Relaxed structures: amorphous C75H25 at 2.478 g/cm³

A learned potential made each cell by melting and quenching, and DFT then relaxed it at 0 K.

A cell of the glass, at a fixed density (90 C and 30 H atoms), relaxed in r2SCAN+rVV10:
120
Lattice="9.0639 0 0 0 9.0639 0 0 0 9.0639" pbc="T T T"
H 7.765 3.546 0.006
H 6.706 6.77 0.03
H 5.484 2.966 0.103
C 4.181 7.409 0.051
C 2.274 0.887 0.211
H 6.74 1.448 0.405
H 3.691 5.082 0.369
C 5.421 3.926 0.603
H 7.49 5.406 0.719
C 1.766 7.674 0.668
C 3.937 4.12 0.762
C 0.919 5.403 0.766
C 3.003 2.001 0.862
C 0.434 2.913 0.952
H 3.975 1.542 1.115
C 3.178 7.22 1.175
H 6.873 8.17 1.233
C 5.904 8.693 1.206
C 1.659 0.026 1.274
C 6.177 1.074 1.251
H 3.102 6.152 1.329
C 0.844 6.693 1.262
H 7.268 3.406 1.404
C 0.337 4.33 1.495
C 0.351 0.454 1.815
C 6.27 3.464 1.813
C 0.03 1.861 1.951
C 5.872 2.012 2.138
C 2.674 2.714 2.146
C 3.305 3.954 2.095
H 5.354 8.308 2.054
C 0.099 7.076 2.367
C 8.784 8.495 2.549
C 3.211 7.781 2.552
C 2.412 8.932 2.634
C 8.872 4.687 2.803
C 8.362 2.204 3.107
H 4.184 2.298 3.21
C 6.456 4.075 3.201
C 3.509 4.743 3.223
C 8.756 6.055 3.228
C 4.545 5.815 3.336
C 2.37 2.225 3.403
C 5.889 5.51 3.429
C 5.168 1.97 3.459
C 7.823 8.838 3.47
H 5.198 8.912 3.54
C 8.088 3.651 3.565
C 3.864 7.144 3.585
C 2.327 0.792 3.862
C 7.745 1.144 3.898
C 4.952 0.649 4.226
C 5.74 3.189 4.187
C 7.28 7.802 4.347
C 2.853 4.367 4.441
C 6.62 6.372 4.382
C 2.254 3.109 4.489
C 8.1 6.544 4.513
H 4.947 3.773 4.595
C 3.576 0.31 4.808
C 3.526 7.81 4.904
C 1.335 1.029 5.025
C 6.98 1.44 5.031
C 8.063 3.596 5.132
H 0.716 4.848 5.314
H 6.079 6.326 5.322
C 5.905 0.497 5.423
C 6.724 2.831 5.351
C 2.185 7.307 5.378
C 0.936 7.817 5.443
H 7.893 4.602 5.473
C 1.593 2.38 5.642
H 4.054 2.827 5.637
C 6.722 8.345 5.577
C 3.095 5.078 5.729
H 4.269 7.514 5.658
C 0.752 0.127 5.796
C 8.974 6.778 5.776
C 0.133 2.894 6.088
C 0.745 5.559 6.125
H 8.701 1.95 6.181
C 2.161 6.082 6.201
C 3.556 0.636 6.368
C 5.908 3.231 6.549
C 4.438 3.303 6.525
C 4.068 4.696 6.574
C 5.125 0.631 6.76
C 6.921 7.935 6.828
H 3.159 8.796 6.808
H 7.426 5.402 6.88
C 2.553 1.822 6.966
C 8.241 7.2 7.09
H 5.33 1.574 7.246
C 0.353 0.385 7.27
H 8.443 0.869 7.319
C 0.039 3.504 7.512
C 6.501 3.872 7.533
C 0.287 5.021 7.488
C 3.515 2.75 7.624
C 4.623 5.485 7.669
C 8.028 5.838 7.685
C 2.294 6.377 7.749
C 5.965 8.721 7.75
H 2.21 8.415 7.807
C 0.155 8.089 7.923
C 7.715 3.251 8.044
C 1.415 1.39 8.069
H 7.561 2.172 8.063
C 3.784 6.484 8.083
H 6.657 0.384 8.187
C 1.607 7.639 8.224
H 2.037 4.324 8.37
C 5.87 4.871 8.444
C 1.478 5.246 8.431
C 0.739 2.655 8.624
H 3.094 0.314 8.855
C 7.055 5.778 8.86
H 8.708 8.241 8.883
C 3.402 3.033 8.953
C 5.257 8.217 9.005

A cell of the glass, at a fixed density (90 C and 30 H atoms), relaxed in r2SCAN+rVV10:
120
Lattice="9.0639 0 0 0 9.0639 0 0 0 9.0639" pbc="T T T"
C 3.29 2.019 0.29
C 4.414 4.106 0.305
H 4.164 5.17 0.278
C 0.191 5.739 0.406
C 0.333 7.322 0.42
C 6.753 5.005 0.637
C 6.213 6.401 0.615
H 4.007 7.16 0.576
H 6.979 7.16 0.627
H 8.481 7.858 0.641
C 3.9 8.226 0.73
C 2.444 8.623 0.669
C 5.612 1.498 0.812
C 0.934 3.004 0.878
C 2.01 4.035 0.894
C 8.189 4.778 0.923
C 6.373 2.624 0.962
C 5.744 3.958 1.044
C 3.383 3.366 1.147
C 8.629 3.494 1.136
C 2.552 1.053 1.166
C 7.679 2.435 1.348
C 1.395 5.322 1.318
C 1.234 1.648 1.353
C 1.436 7.755 1.423
H 5.578 6.572 1.469
C 5.804 0.434 1.642
C 8.039 1.159 1.798
C 0.326 0.819 1.901
C 2.046 6.471 1.955
C 4.535 8.796 2.004
H 3.109 6.453 2.117
C 7.066 0.234 2.153
C 3.374 0.701 2.478
C 5.239 4.065 2.501
C 0.826 8.632 2.527
C 3.867 3.319 2.628
H 5.026 5.131 2.618
C 1.126 5.643 2.853
H 8.07 5.818 2.961
C 7.405 8.159 2.954
C 8.739 7.796 3.103
C 4.913 7.906 3.092
H 7.224 4.139 3.239
H 1.477 1.961 3.3
H 3.421 5.247 3.29
C 2.213 0.039 3.374
C 3.994 1.866 3.36
C 8.94 6.337 3.364
C 6.205 7.508 3.45
C 6.263 3.712 3.524
C 3.088 4.265 3.595
C 6.413 2.311 3.902
C 1.622 4.666 3.937
C 5.334 1.508 4.024
C 3.955 7.455 4.022
C 1.831 1.321 4.116
C 2.703 7.971 4.209
H 6.657 5.55 4.291
C 7.657 1.855 4.389
H 8.913 6.185 4.449
C 6.053 6.416 4.413
H 7.636 0.79 4.525
C 3.082 1.895 4.511
H 3.584 4.083 4.54
H 5.957 4.134 4.487
H 8.583 4.405 4.585
C 8.871 2.362 4.67
C 0.359 3.725 4.736
C 4.623 6.466 4.859
H 4.086 5.566 5.019
H 0.204 0.368 5.051
C 0.746 1.309 5.128
H 4.362 0.029 5.275
C 5.199 0.695 5.379
C 1.679 5.217 5.389
C 1.968 7.662 5.386
C 3.432 2.199 5.758
C 5.657 6.609 5.925
H 1.653 8.545 5.912
C 1.036 4.192 6.014
C 1.74 6.485 6.011
C 6.312 0.026 6.109
C 4.796 1.902 6.235
H 0.003 8.43 6.223
C 6.508 7.686 6.408
C 1.178 1.604 6.521
H 3.442 8.587 6.563
C 5.685 5.284 6.654
C 2.406 2.117 6.784
H 3.621 5.283 6.787
C 6.946 0.938 6.881
C 7.033 4.829 6.924
C 6.323 2.297 6.98
C 4.505 4.696 7.009
C 7.657 7.236 7.047
C 7.317 3.405 7.118
C 7.963 5.85 7.207
C 8.721 8.281 7.237
C 8.581 3.05 7.467
C 0.62 4.079 7.502
C 1.318 6.439 7.456
C 0.1 1.668 7.576
C 3.278 8.661 7.614
C 8.131 0.557 7.669
C 4.994 2.232 7.674
C 4.236 3.543 7.93
C 0.223 5.482 7.879
H 2.213 6.136 8.027
C 2.768 2.765 8.074
C 0.841 7.752 8.066
H 5.359 8.57 8.223
C 2.135 8.493 8.29
H 0.632 1.573 8.509
C 1.628 3.569 8.571
H 6.808 4.752 8.647
C 4.398 8.955 8.553
H 7.824 0.513 8.725
H 5.637 6.548 8.769
C 4.579 1.391 8.866

A cell of the glass, at a fixed density (90 C and 30 H atoms), relaxed in r2SCAN+rVV10:
120
Lattice="9.0639 0 0 0 9.0639 0 0 0 9.0639" pbc="T T T"
C 2.759 4.282 0.213
H 6.837 1.968 0.342
H 0.849 3.939 0.328
C 2.204 5.556 0.339
C 3.738 2.202 0.402
C 5.443 8.294 0.481
C 0.085 3.204 0.578
C 5.889 7.013 0.734
C 0.84 1.902 0.774
C 0.006 0.62 0.863
C 0.949 8.429 1.012
C 3.336 8.371 1.037
H 8.402 6.998 1.152
C 2.884 3.252 1.26
C 7.429 4.75 1.37
H 7.018 0.358 1.466
C 4.202 1.392 1.54
H 5.695 2.911 1.469
C 4.645 8.991 1.512
C 8.433 3.838 1.711
C 2.173 5.846 1.706
C 1.796 2.232 1.828
C 0.164 7.342 1.774
C 7.935 0.727 1.943
H 4.234 5.647 1.937
C 2.212 8.771 1.869
H 7.764 1.78 2.145
C 6.046 6.629 2.12
C 2.767 1.117 2.262
C 5.19 2.348 2.262
C 1.059 6.273 2.283
C 6.819 5.486 2.433
C 3.339 5.391 2.505
C 3.272 3.877 2.643
H 5.973 1.808 2.758
H 2.114 8.242 2.813
C 4.987 8.67 2.936
C 8.897 3.644 3.011
C 1.076 2.723 3.088
C 8.768 7.899 3.084
C 4.573 3.365 3.153
C 5.561 7.459 3.178
C 8.108 9.033 3.19
H 3.085 7.179 3.528
C 2.145 3.562 3.587
C 3.106 1.012 3.719
H 0.846 1.839 3.701
C 0.961 6.183 3.669
C 7.187 5.223 3.771
C 3.242 6.142 3.815
C 4.491 0.521 3.97
H 6.867 2.019 4.02
C 8.264 4.397 4.104
H 2.359 0.394 4.204
H 3.027 1.993 4.174
C 0.238 7.169 4.192
C 5.134 3.854 4.265
C 2.001 5.69 4.537
C 7.665 0.193 4.598
H 6.087 3.477 4.565
C 5.54 6.942 4.582
C 2.009 4.225 4.827
C 6.71 1.334 4.859
C 6.743 6.128 4.883
H 7.621 6.81 4.859
H 7.237 8.326 4.936
C 5.221 1.126 4.972
C 4.241 6.206 4.976
C 4.418 4.703 5.232
H 5.537 7.811 5.228
C 8.876 0.542 5.41
C 8.667 4.399 5.499
C 0.684 7.396 5.609
C 0.854 3.741 5.658
C 0.935 8.83 5.743
C 3.274 4.006 5.785
C 1.927 6.539 5.781
C 3.284 7.18 5.847
C 8.733 1.756 5.96
C 7.275 2.062 6.049
C 3.291 2.498 6.025
H 7.029 3.104 6.003
C 4.606 1.906 6.062
C 0.907 2.456 6.133
C 2.113 0.275 6.235
C 2.16 1.75 6.244
C 6.772 5.683 6.315
H 9.013 7.034 6.337
C 3.291 8.443 6.438
H 6.263 8.734 6.375
C 7.819 4.802 6.622
C 2.92 4.679 7.039
H 5.178 6.876 7.048
C 2.097 5.823 7.098
C 5.206 2.182 7.242
H 8.309 8.136 7.208
C 6.573 1.585 7.34
C 6.006 6.262 7.332
C 6.419 0.021 7.385
H 0.066 2.845 7.689
C 3.951 8.601 7.748
H 0.146 0.928 7.88
H 1.055 8.328 7.867
C 7.805 4.376 7.984
C 7.71 8.571 7.987
C 3.422 3.992 8.122
C 5.231 8.71 8.175
C 4.529 2.965 8.362
C 8.372 3.1 8.397
C 1.809 6.38 8.374
C 7.451 1.897 8.508
C 8.404 0.696 8.571
C 6.29 6.118 8.712
H 7.574 7.794 8.715
C 1.571 7.873 8.693
H 5.327 3.564 8.824
C 3.004 8.307 8.799
H 3.005 1.647 8.883
H 1.393 1.782 8.901
C 7.175 5.072 9.032

A cell of the glass, at a fixed density (90 C and 30 H atoms), relaxed in r2SCAN+rVV10:
120
Lattice="9.0639 0 0 0 9.0639 0 0 0 9.0639" pbc="T T T"
C 1.217 5.668 0.013
H 4.263 2.517 0.105
C 4.01 8.272 0.134
H 5.97 6.956 0.284
H 7.714 8.534 0.267
C 1.093 4.31 0.412
H 3.683 4.802 0.361
H 6.818 5.666 0.525
C 1.248 8.16 0.529
H 5.713 3.749 0.583
C 3.936 6.831 0.641
H 8.667 0.94 0.729
C 6.032 1.114 0.945
C 0.583 1.366 1.021
C 7.106 1.931 1.05
C 1.102 6.78 1.11
C 3.843 0.232 1.281
C 1.369 0.199 1.555
H 3.7 3.052 1.572
C 0.355 3.861 1.59
H 4.827 4.802 1.688
C 2.705 0.704 1.836
C 5.016 0.806 1.862
C 8.803 6.929 1.861
C 0.28 2.378 2.106
C 8.313 4.542 2.096
C 3.633 6.569 2.083
C 7.924 5.931 2.178
C 2.08 6.564 2.328
C 7.798 2.217 2.388
C 3.219 3.123 2.541
C 8.563 8.176 2.459
C 4.408 5.27 2.569
H 4.016 7.429 2.616
C 7.411 3.656 2.703
H 1.787 5.575 2.682
C 6.739 6.344 2.851
C 0.773 8.737 2.913
C 7.347 8.686 2.885
C 2.631 1.778 2.997
C 4.888 1.205 3.189
C 3.454 4.289 3.194
C 6.449 7.655 3.212
C 7.337 1.084 3.425
C 1.15 2.009 3.42
C 1.696 7.598 3.408
C 6.377 4.057 3.47
C 5.757 5.421 3.467
H 2.605 8.161 3.643
C 3.711 1.213 3.925
C 6.004 1.582 4.039
C 0.631 0.704 4.086
H 1.124 2.858 4.107
H 4.518 8.096 4.075
C 6.183 3.038 4.432
C 5.48 7.703 4.371
C 3.063 4.75 4.496
C 8.239 0.886 4.612
C 1.339 6.935 4.749
C 0.691 5.521 4.848
C 5.367 6.138 4.807
H 2.333 6.754 5.128
H 8.278 1.775 5.219
C 1.857 4.715 5.203
C 8.527 5.256 5.335
C 4.038 5.502 5.269
C 4.073 1.042 5.409
C 5.603 1.031 5.397
C 7.589 8.772 5.404
C 1.188 0.284 5.46
H 3.31 8.019 5.461
C 6.052 8.664 5.541
C 6.805 3.133 5.637
H 8.937 3.22 5.653
C 8.346 7.728 5.691
C 0.787 7.885 5.806
C 8.12 3.903 5.917
C 6.306 6.07 6.024
C 7.782 6.386 5.957
C 3.766 8.713 6.146
C 3.65 2.272 6.153
H 6.311 5.007 6.279
C 1.493 1.178 6.449
C 2.331 2.43 6.435
C 6.125 2.075 6.493
C 3.601 5.439 6.557
C 2.174 4.967 6.729
C 5.066 8.185 6.756
H 3.064 8.847 6.944
H 8.231 4.023 6.995
H 8.121 6.202 6.984
C 4.789 2.745 7.053
C 5.555 6.72 7.181
C 1.985 3.551 7.298
C 1.194 7.399 7.251
H 7.596 0.862 7.521
C 5.257 4.054 7.635
C 4.578 5.53 7.627
H 7.999 8.317 7.625
C 6.773 1.532 7.747
C 1.455 6.063 7.66
C 1.261 0.822 7.845
H 7.106 5.566 7.892
H 3.539 1.325 8.174
C 4.454 1.874 8.32
C 1.14 8.461 8.263
C 5.243 8.596 8.259
C 6.205 7.455 8.42
H 8.246 2.922 8.495
C 1.422 3.246 8.516
C 7.623 7.839 8.507
C 5.645 0.932 8.57
H 3.149 8.366 8.566
C 7.239 2.594 8.726
C 6.293 3.827 8.704
H 8.253 6.993 8.726
C 1.168 1.833 8.795
C 7.152 5.029 8.802
H 8.184 4.786 8.952
C 4.007 5.724 8.96

A cell of the glass, at a fixed density (90 C and 30 H atoms), relaxed in r2SCAN+rVV10:
120
Lattice="9.0639 0 0 0 9.0639 0 0 0 9.0639" pbc="T T T"
H 8.371 0.602 0.032
C 7.876 5.664 0.232
C 4.198 4.845 0.297
H 1.49 6.822 0.286
H 5.101 4.243 0.366
C 3.1 2.713 0.573
C 6.062 2.502 0.802
C 0.72 7.35 0.831
C 5.742 6.564 0.877
C 8.495 6.946 0.911
C 1.934 1.879 0.999
C 3.135 4.094 0.976
H 3.98 2.265 1.055
C 4.503 6.068 1.084
C 0.987 8.799 1.109
C 5.003 0.254 1.238
C 2.334 0.401 1.173
H 8.767 4.169 1.343
C 7.752 4.534 1.331
C 5.32 1.536 1.619
C 6.908 3.271 1.576
C 7.587 7.867 1.592
C 6.273 7.545 1.716
C 2.318 4.595 1.941
H 2.862 0.157 2.084
C 1.238 2.423 2.135
C 0.241 0.304 2.242
H 7.692 5.106 2.245
C 3.737 6.532 2.209
C 8.019 9.054 2.248
C 5.297 8.401 2.414
C 1.3 3.743 2.501
C 2.55 5.851 2.56
C 7.143 2.704 3.011
C 4.18 7.581 2.991
C 0.778 1.417 3.089
H 3.246 2.665 3.084
C 7.263 0.836 3.156
C 5.099 1.644 3.174
H 6.767 5.184 3.29
C 5.861 0.326 3.402
C 0.388 4.242 3.424
H 1.673 0.994 3.542
C 1.684 6.409 3.503
H 3.126 1.028 3.742
C 3.72 1.926 3.722
C 0.497 5.594 3.849
C 5.911 2.668 3.897
C 8.307 3.286 3.857
C 6 5.12 4.03
C 8.988 1.963 4.263
C 5.319 4.001 4.254
C 2.107 7.552 4.272
C 3.569 7.946 4.258
C 8.027 0.788 4.501
C 8.024 7.391 4.647
C 8.838 8.531 4.636
C 8.562 6.068 4.692
C 6.643 7.441 4.762
C 5.898 8.744 4.78
C 1.177 8.418 4.922
C 3.708 2.512 5.15
H 3.478 4.716 5.073
C 5.959 6.16 5.067
H 1.228 3.339 5.228
C 4.439 8.595 5.184
C 4.218 3.942 5.298
H 4.92 6.345 5.273
C 6.108 2.062 5.411
C 8.163 3.669 5.403
C 6.839 0.757 5.469
H 2.695 2.384 5.49
C 0.36 2.745 5.483
H 1.778 5.31 5.671
C 8.16 5.237 5.843
C 1.604 0.196 5.989
C 4.663 1.829 6.104
C 6.944 3.104 6.105
C 6.677 5.558 6.333
C 4.196 0.357 6.414
H 0.506 2.202 6.384
H 0.737 0.579 6.488
H 4.189 6.807 6.546
H 2.002 3.321 6.606
H 1.961 6.765 6.615
C 2.718 0.485 6.695
C 1.613 5.732 6.659
C 6.218 4.213 6.751
C 7.325 0.54 6.876
C 4.723 4.038 6.862
H 8.211 1.15 7.008
C 0.075 5.756 6.968
H 7.624 8.559 7
H 8.862 6.814 7.067
C 4.6 2.645 7.443
C 4.56 6.403 7.479
H 5.561 8.115 7.497
C 7.072 3.242 7.626
C 6.089 6.257 7.57
C 5.105 0.013 7.692
C 2.075 3.507 7.662
C 2.433 4.985 7.689
C 3.97 5.06 7.758
C 6.332 0.851 7.961
C 2.504 1.163 7.977
C 3.198 2.526 8.135
C 8.549 3.572 8.097
H 0.394 8.721 8.072
C 0.696 2.903 8.155
H 4.177 7.07 8.241
C 6.005 2.343 8.303
C 8.826 5.052 8.277
C 1.153 1.569 8.597
H 2.169 5.432 8.643
C 6.563 6.143 8.821
C 0.338 0.379 8.883
H 6.732 0.398 8.868
H 0.666 5.067 8.872
C 3.103 0.248 9.018
C 4.398 9.032 8.989
